Relaxed structures from a DFT study of Be on Ga's site at the perfect screw dislocation in GaP (F-43m)

They can include metastable forms and reference structures, such as a clean host or a free molecule. Learned potentials proposed many of the starting structures, and made any amorphous part.

The defect in the dipole's cell (BeGa287P288, charge +1), relaxed in r2SCAN:
576
Lattice="20.4179 -18.8984 1.9269 19.8643 18.8984 -1.9277 0 0 15.4207" pbc="T T T"
Ga 28.947 9.833 -0.94
P 13.306 8.989 -0.716
P 26.706 9.094 -0.732
Ga 13.301 6.631 -0.644
Ga 15.529 9.79 -0.574
Ga 22.232 9.861 -0.552
Ga 24.449 13.032 -0.578
P 17.795 5.888 -0.484
P 24.487 5.939 -0.547
Ga 20.017 6.694 -0.47
P 20.006 9.056 -0.513
P 15.527 12.148 -0.541
P 22.222 12.225 -0.493
Ga 17.745 12.956 -0.458
Ga 17.824 3.53 -0.34
P 17.726 15.315 -0.315
Ga 19.936 16.134 -0.289
Ga 15.788 0.367 -0.038
Ga 39.149 0.383 0.022
P 19.87 18.49 -0.03
Ga 5.561 0.46 0.095
Ga 28.898 0.478 0.2
P 24.729 -3.508 0.371
Ga 13.574 -2.842 0.372
Ga 26.974 -2.713 0.436
P 5.473 2.809 0.371
Ga 34.575 3.456 0.41
P 32.36 2.608 0.565
Ga 7.697 3.561 0.61
Ga 11.348 -6.054 0.744
P 11.392 -3.733 0.663
P 7.699 5.933 0.713
P 29.228 -6.657 0.802
Ga 30.084 6.679 0.864
P 9.936 9.047 0.947
P 30.084 9.045 0.941
Ga 9.929 6.682 1.029
P 9.088 -6.702 1.07
Ga 31.436 -5.832 1.139
P 31.372 -3.447 1.126
Ga 27.847 3.654 1.23
P 27.832 5.989 1.16
Ga 12.173 9.803 1.162
Ga 25.591 9.879 1.235
P 12.234 2.682 1.296
P 14.435 5.859 1.325
P 25.589 12.248 1.304
Ga 6.764 -2.663 1.449
Ga 16.66 6.657 1.422
Ga 23.368 6.722 1.389
P 16.654 9.018 1.37
P 23.36 9.086 1.36
Ga 18.877 9.823 1.416
Ga 14.395 12.937 1.371
P 4.552 -3.5 1.516
Ga 33.613 -2.824 1.51
P 10.3 -0.551 1.504
P 25.637 2.791 1.515
Ga 14.449 3.497 1.472
P 21.143 5.916 1.465
P 18.867 12.184 1.464
Ga 21.087 12.992 1.458
P 18.951 2.741 1.622
Ga 21.166 3.554 1.606
P 21.055 15.351 1.612
P 33.521 -0.464 1.825
Ga 12.437 0.356 1.848
Ga 25.602 0.418 1.831
P 23.417 -0.38 1.911
Ga 2.195 0.42 1.924
Ga 19.03 0.387 1.902
Ga 35.759 0.35 1.925
P 16.824 -0.432 1.952
P 6.683 -0.323 2.004
P 19.223 -16.158 2.204
Ga 21.436 -15.338 2.218
P 21.348 -3.544 2.202
Ga 16.886 -2.791 2.194
Ga 23.567 -2.73 2.238
P 14.673 -3.603 2.318
P 35.727 2.701 2.292
Ga 4.358 3.588 2.311
P 21.415 -12.976 2.354
Ga 16.933 -12.255 2.397
Ga 23.637 -12.17 2.426
P 16.932 -9.888 2.449
Ga 19.156 -9.079 2.401
P 19.149 -6.714 2.353
Ga 14.682 -5.965 2.447
Ga 21.372 -5.905 2.358
P 14.707 -13.067 2.491
P 23.637 -9.805 2.455
P 25.87 -6.634 2.509
P 28.137 -3.479 2.52
Ga 10.194 -2.8 2.5
Ga 25.862 -8.995 2.584
P 8.822 2.89 2.624
Ga 31.225 3.485 2.615
Ga 12.458 -9.111 2.654
P 12.46 -6.754 2.668
Ga 28.112 -5.85 2.68
P 31.223 5.859 2.723
Ga 28.904 0.547 2.825
Ga 8.74 0.568 2.895
Ga 28.952 9.85 2.917
P 11.075 5.877 3.022
P 32.59 -6.739 3.061
Ga 7.963 -5.864 3.057
P 28.974 2.871 3.117
Ga 11.073 3.504 3.122
Ga 26.718 6.729 3.137
P 13.293 9.024 3.139
P 26.714 9.093 3.134
P 7.984 -3.486 3.218
Ga 30.376 -2.811 3.186
Ga 13.302 6.658 3.212
P 24.489 5.943 3.31
P 20.004 9.049 3.342
Ga 15.524 9.801 3.281
Ga 22.229 9.854 3.303
P 15.516 12.162 3.313
Ga 24.447 13.023 3.271
P 34.798 -3.603 3.416
Ga 24.513 3.581 3.434
P 17.788 5.877 3.371
Ga 20.011 6.687 3.384
P 22.221 12.217 3.36
Ga 17.738 12.964 3.398
Ga 37.011 -2.795 3.547
Ga 3.403 -2.726 3.501
P 15.587 2.704 3.457
P 22.295 2.774 3.549
Ga 17.81 3.515 3.517
P 17.708 15.325 3.541
Ga 19.922 16.14 3.57
P 26.842 -0.326 3.741
P 3.263 -0.378 3.834
P 20.155 -0.405 3.849
P 36.961 -0.436 3.794
Ga 15.628 0.357 3.822
Ga 22.348 0.417 3.822
Ga 39.163 0.384 3.844
P 19.843 18.496 3.839
P 13.381 -0.456 3.921
Ga 32.583 0.346 3.894
Ga 5.443 0.428 3.917
P 22.563 -16.123 4.123
P 18.014 -3.579 4.132
Ga 20.228 -2.763 4.105
Ga 18.082 -15.384 4.159
P 24.706 -3.495 4.228
Ga 13.523 -2.808 4.226
P 30.45 -0.565 4.232
P 5.484 2.8 4.229
P 18.065 -13.02 4.304
Ga 20.288 -12.208 4.289
P 20.283 -9.843 4.331
P 22.504 -6.67 4.308
Ga 18.032 -5.941 4.276
Ga 26.925 -2.666 4.298
Ga 34.593 3.49 4.28
P 24.758 -12.951 4.36
Ga 15.814 -9.111 4.393
Ga 22.509 -9.035 4.368
P 15.812 -6.748 4.359
Ga 24.732 -5.861 4.397
Ga 13.591 -12.273 4.461
Ga 26.982 -12.161 4.531
P 13.592 -9.913 4.533
P 26.984 -9.803 4.534
P 11.277 -3.509 4.499
P 32.38 2.675 4.451
Ga 7.686 3.676 4.507
Ga 11.299 -5.906 4.592
P 7.681 6.007 4.582
P 29.231 -6.694 4.669
Ga 30.079 6.666 4.711
Ga 29.22 -9.052 4.754
P 30.081 9.034 4.789
P 9.939 9.053 4.809
P 9.08 -6.677 4.931
Ga 9.933 6.691 4.886
Ga 31.494 -6.046 4.998
P 27.847 5.919 5.028
P 31.531 -3.73 5.069
Ga 27.855 3.545 5.129
Ga 12.175 9.796 5.055
Ga 25.581 9.884 5.087
P 12.222 2.634 5.181
P 14.427 5.845 5.178
Ga 23.363 6.718 5.245
P 16.651 9.015 5.22
P 23.356 9.081 5.215
P 25.574 12.244 5.162
Ga 14.4 12.93 5.244
Ga 6.783 -2.7 5.277
Ga 14.441 3.474 5.336
P 21.139 5.916 5.319
Ga 16.655 6.651 5.276
Ga 18.876 9.822 5.269
P 18.869 12.186 5.315
Ga 21.092 12.995 5.31
P 4.558 -3.514 5.364
Ga 33.713 -2.849 5.371
P 25.626 2.8 5.373
Ga 8.712 0.525 5.515
P 18.95 2.74 5.472
Ga 21.165 3.556 5.456
P 21.063 15.358 5.461
P 33.78 -0.491 5.7
P 16.82 -0.439 5.747
Ga 19.017 0.384 5.726
Ga 25.722 0.451 5.654
P 6.575 -0.372 5.791
P 23.498 -0.366 5.764
Ga 2.186 0.42 5.81
Ga 35.928 0.358 5.785
Ga 12.348 0.32 5.917
Ga 16.879 -2.796 6.034
P 19.223 -16.16 6.052
Ga 21.436 -15.344 6.067
P 14.667 -3.611 6.141
P 21.354 -3.536 6.067
Ga 23.572 -2.717 6.109
P 35.757 2.701 6.142
P 21.416 -12.981 6.207
P 19.154 -6.708 6.213
Ga 21.378 -5.9 6.217
Ga 4.354 3.587 6.151
Ga 16.941 -12.242 6.255
Ga 23.638 -12.173 6.281
P 16.937 -9.878 6.31
P 23.633 -9.812 6.309
Ga 19.16 -9.072 6.26
Ga 14.68 -5.972 6.288
P 14.718 -13.044 6.358
Ga 25.861 -9.019 6.435
P 25.857 -6.656 6.361
P 28.093 -3.51 6.354
P 8.817 2.765 6.414
Ga 12.454 -9.117 6.475
P 12.452 -6.754 6.464
Ga 28.09 -5.873 6.531
P 30.432 -0.574 6.542
Ga 31.188 3.497 6.502
Ga 10.194 -2.894 6.567
P 31.209 5.867 6.584
Ga 28.947 9.834 6.77
Ga 7.943 -5.877 6.925
Ga 30.346 -2.897 6.89
P 10.286 -0.568 6.909
P 11.062 5.87 6.874
P 32.591 -6.747 6.992
P 28.969 2.757 7.043
Ga 11.034 3.503 6.952
Ga 26.709 6.739 6.966
P 13.303 8.991 7
P 26.706 9.094 6.977
P 7.945 -3.512 7.104
Ga 13.3 6.632 7.068
Ga 15.529 9.789 7.138
Ga 24.449 13.031 7.131
P 17.795 5.888 7.226
P 24.487 5.938 7.163
Ga 20.017 6.694 7.24
P 20.006 9.056 7.197
Ga 22.232 9.861 7.158
P 15.527 12.148 7.172
P 22.222 12.225 7.217
P 34.802 -3.611 7.318
Ga 3.415 -2.718 7.349
P 15.613 2.711 7.317
Ga 24.507 3.576 7.306
Ga 17.745 12.956 7.254
Ga 37.011 -2.798 7.424
P 22.287 2.774 7.402
Ga 17.824 3.53 7.37
P 17.72 15.316 7.401
Ga 19.932 16.134 7.424
Ga 32.493 0.308 7.542
Ga 22.339 0.416 7.65
P 3.344 -0.367 7.693
P 20.128 -0.401 7.692
P 26.73 -0.376 7.67
P 36.956 -0.443 7.713
Ga 15.788 0.367 7.672
Ga 39.15 0.383 7.732
P 19.869 18.49 7.682
P 13.638 -0.483 7.757
Ga 5.561 0.46 7.806
P 22.556 -16.12 7.982
Ga 18.099 -15.373 8.015
P 17.998 -3.572 7.986
Ga 20.214 -2.759 7.96
Ga 28.872 0.516 7.956
Ga 20.294 -12.205 8.143
Ga 18.023 -5.936 8.131
P 24.713 -3.511 8.09
Ga 13.574 -2.842 8.082
P 5.472 2.808 8.082
Ga 34.586 3.465 8.12
P 18.074 -13.014 8.159
P 24.76 -12.949 8.218
P 20.287 -9.843 8.186
Ga 15.805 -9.104 8.25
Ga 22.51 -9.037 8.224
P 15.799 -6.739 8.216
P 22.505 -6.675 8.166
Ga 26.943 -2.703 8.196
Ga 13.579 -12.256 8.32
Ga 24.731 -5.871 8.256
P 32.368 2.626 8.276
Ga 7.696 3.56 8.321
Ga 26.979 -12.142 8.416
P 13.574 -9.886 8.389
P 26.985 -9.786 8.403
P 11.392 -3.733 8.373
P 7.698 5.932 8.425
P 29.222 -6.67 8.525
Ga 11.349 -6.053 8.454
Ga 29.226 -9.038 8.615
Ga 30.084 6.681 8.575
Ga 9.928 6.679 8.742
P 9.935 9.045 8.663
P 30.084 9.046 8.652
P 9.088 -6.702 8.78
Ga 31.443 -5.897 8.87
Ga 27.84 3.666 8.949
P 27.83 5.998 8.873
Ga 12.172 9.801 8.884
Ga 25.591 9.879 8.945
P 31.412 -3.509 8.972
P 12.234 2.682 9.007
P 14.435 5.859 9.036
P 25.589 12.248 9.014
Ga 16.66 6.657 9.133
Ga 23.368 6.722 9.099
P 16.654 9.018 9.081
P 23.36 9.086 9.07
Ga 18.877 9.823 9.127
Ga 14.396 12.937 9.086
P 4.551 -3.501 9.226
Ga 33.658 -2.814 9.238
Ga 6.764 -2.663 9.159
P 10.3 -0.551 9.214
P 25.635 2.791 9.228
Ga 14.449 3.497 9.182
P 21.143 5.916 9.175
P 18.867 12.184 9.175
Ga 21.087 12.991 9.169
P 18.951 2.741 9.332
Ga 21.166 3.554 9.316
P 21.055 15.351 9.323
P 33.518 -0.461 9.544
P 23.417 -0.381 9.624
Ga 2.194 0.42 9.635
Ga 12.437 0.356 9.558
Ga 19.03 0.387 9.613
Ga 25.602 0.418 9.55
Ga 35.762 0.353 9.639
P 16.824 -0.432 9.662
P 6.683 -0.323 9.714
P 19.223 -16.158 9.914
Ga 21.436 -15.338 9.928
P 21.346 -3.544 9.917
Ga 16.887 -2.791 9.905
P 14.673 -3.602 10.028
Ga 23.566 -2.729 9.964
P 35.728 2.702 10.003
Ga 4.358 3.588 10.022
P 21.415 -12.976 10.065
Ga 16.936 -12.252 10.107
Ga 23.637 -12.17 10.137
Ga 19.157 -9.078 10.113
P 19.149 -6.714 10.064
Ga 21.372 -5.905 10.07
P 14.71 -13.061 10.202
P 16.932 -9.886 10.16
P 23.637 -9.805 10.166
P 25.869 -6.633 10.223
Ga 14.683 -5.964 10.158
P 28.137 -3.475 10.247
Ga 10.194 -2.8 10.21
Ga 25.862 -8.995 10.297
P 8.822 2.889 10.335
Ga 31.226 3.488 10.335
Ga 12.459 -9.111 10.364
P 12.461 -6.753 10.379
Ga 28.111 -5.848 10.404
P 31.224 5.861 10.434
Ga 8.74 0.567 10.606
Ga 28.898 0.551 10.586
Ga 28.952 9.851 10.628
P 11.075 5.876 10.734
P 32.589 -6.741 10.801
Ga 7.963 -5.864 10.767
P 28.972 2.878 10.831
Ga 11.073 3.503 10.833
P 26.713 9.096 10.846
P 7.984 -3.486 10.928
Ga 13.302 6.656 10.924
Ga 26.716 6.733 10.851
P 13.294 9.022 10.856
Ga 30.357 -2.812 11.007
P 24.488 5.945 11.021
Ga 15.525 9.801 10.992
Ga 22.23 9.855 11.013
P 15.517 12.161 11.026
Ga 24.447 13.023 10.981
Ga 24.511 3.583 11.146
P 17.788 5.877 11.081
Ga 20.012 6.687 11.094
P 20.004 9.049 11.052
P 22.222 12.217 11.07
Ga 17.738 12.963 11.109
P 34.79 -3.607 11.154
Ga 3.403 -2.726 11.21
P 15.588 2.704 11.167
Ga 17.81 3.515 11.227
Ga 37.004 -2.796 11.269
P 22.294 2.775 11.26
P 17.71 15.324 11.255
Ga 19.923 16.14 11.281
P 3.263 -0.378 11.544
P 36.958 -0.437 11.508
P 26.837 -0.341 11.457
Ga 15.628 0.357 11.532
Ga 22.348 0.418 11.535
P 19.843 18.496 11.549
P 13.381 -0.456 11.631
P 20.154 -0.405 11.56
Ga 32.572 0.339 11.626
Ga 5.443 0.428 11.627
Ga 39.162 0.384 11.556
P 22.562 -16.123 11.834
P 18.013 -3.578 11.843
Ga 20.226 -2.762 11.818
Ga 18.084 -15.384 11.87
P 24.721 -3.491 11.944
Ga 13.523 -2.808 11.936
P 5.484 2.8 11.939
P 18.066 -13.019 12.015
Ga 20.289 -12.207 12
P 20.284 -9.842 12.041
P 22.506 -6.668 12.019
Ga 18.032 -5.94 11.987
P 30.443 -0.566 11.988
Ga 34.593 3.489 11.992
P 24.758 -12.95 12.07
Ga 15.814 -9.11 12.104
Ga 22.51 -9.033 12.079
P 15.812 -6.748 12.07
Ga 24.733 -5.855 12.113
Ga 26.958 -2.685 12.07
Ga 13.592 -12.272 12.173
Ga 26.981 -12.159 12.242
P 13.592 -9.912 12.243
P 26.984 -9.801 12.245
P 11.277 -3.509 12.209
P 32.381 2.672 12.164
Ga 7.686 3.677 12.217
Ga 11.299 -5.905 12.303
P 7.682 6.008 12.292
P 29.231 -6.688 12.384
Ga 30.08 6.666 12.424
Ga 29.218 -9.043 12.468
P 30.081 9.034 12.5
P 9.939 9.056 12.519
P 9.08 -6.676 12.642
Ga 9.933 6.694 12.596
Ga 31.484 -5.995 12.724
P 27.847 5.92 12.74
Ga 27.855 3.545 12.845
Ga 12.174 9.806 12.767
Ga 25.581 9.885 12.799
P 31.451 -3.693 12.918
P 12.222 2.634 12.891
P 14.429 5.843 12.888
P 16.652 9.015 12.931
P 23.355 9.082 12.926
P 25.574 12.245 12.873
Ga 6.783 -2.7 12.987
Ga 14.442 3.473 13.046
P 21.139 5.917 13.029
Ga 16.655 6.651 12.987
Ga 23.362 6.719 12.956
Ga 18.877 9.822 12.979
P 18.87 12.185 13.025
Ga 14.394 12.934 12.954
Ga 21.093 12.995 13.02
P 4.559 -3.514 13.074
Ga 33.656 -2.862 13.099
P 25.625 2.801 13.083
Ga 8.712 0.525 13.225
P 18.949 2.741 13.183
Ga 21.164 3.557 13.167
P 21.066 15.358 13.17
P 33.776 -0.5 13.42
Ga 19.016 0.384 13.436
Ga 25.723 0.451 13.367
P 6.575 -0.372 13.501
P 16.82 -0.439 13.457
P 23.499 -0.366 13.474
Ga 2.186 0.42 13.52
Ga 35.919 0.355 13.499
Ga 12.348 0.32 13.628
Ga 16.878 -2.796 13.744
P 19.223 -16.159 13.764
Ga 21.436 -15.342 13.778
P 21.355 -3.535 13.777
Ga 23.576 -2.72 13.818
P 21.418 -12.98 13.918
P 19.154 -6.708 13.924
Ga 21.378 -5.899 13.928
P 14.666 -3.611 13.851
P 35.754 2.699 13.855
Ga 4.355 3.588 13.861
Ga 16.941 -12.243 13.966
Ga 23.64 -12.169 13.992
P 16.937 -9.878 14.02
P 23.638 -9.806 14.02
Ga 19.16 -9.072 13.97
Ga 14.68 -5.973 13.998
P 14.718 -13.045 14.069
Ga 25.866 -9.005 14.145
P 25.872 -6.642 14.069
P 28.217 -3.46 14.062
P 8.817 2.765 14.124
Ga 12.454 -9.117 14.186
P 12.452 -6.754 14.175
Ga 28.099 -5.813 14.235
Ga 31.188 3.492 14.214
Ga 10.194 -2.894 14.278
P 30.433 -0.723 14.288
P 31.209 5.864 14.295
Ga 7.943 -5.876 14.636
Be 30.342 -2.88 14.566
P 10.286 -0.568 14.619
P 11.062 5.87 14.583
P 32.587 -6.74 14.703
P 28.975 2.737 14.745
Ga 11.034 3.504 14.662
Ga 26.709 6.738 14.678
P 7.945 -3.512 14.815
P 34.798 -3.61 15.027
P 15.613 2.71 15.028
Ga 24.506 3.576 15.015
Ga 37.004 -2.799 15.133
Ga 3.417 -2.718 15.059
P 22.286 2.774 15.112
Ga 32.448 0.271 15.247
P 3.345 -0.366 15.403
P 20.127 -0.401 15.402
P 26.733 -0.376 15.377
P 36.957 -0.444 15.423
Ga 22.338 0.416 15.358
P 13.638 -0.484 15.468
P 22.557 -16.12 15.693
Ga 18.097 -15.374 15.726
P 17.997 -3.572 15.696
Ga 20.213 -2.759 15.668
Ga 18.022 -5.936 15.841
P 18.074 -13.015 15.87
P 24.761 -12.947 15.928
Ga 20.293 -12.205 15.853
P 20.287 -9.843 15.896
Ga 22.511 -9.036 15.933
P 15.799 -6.739 15.927
P 22.507 -6.674 15.875
Ga 13.578 -12.258 16.032
Ga 15.804 -9.105 15.96
Ga 24.734 -5.868 15.959
Ga 26.98 -12.138 16.125
P 13.573 -9.887 16.099
P 26.988 -9.782 16.111
Ga 29.227 -9.023 16.321
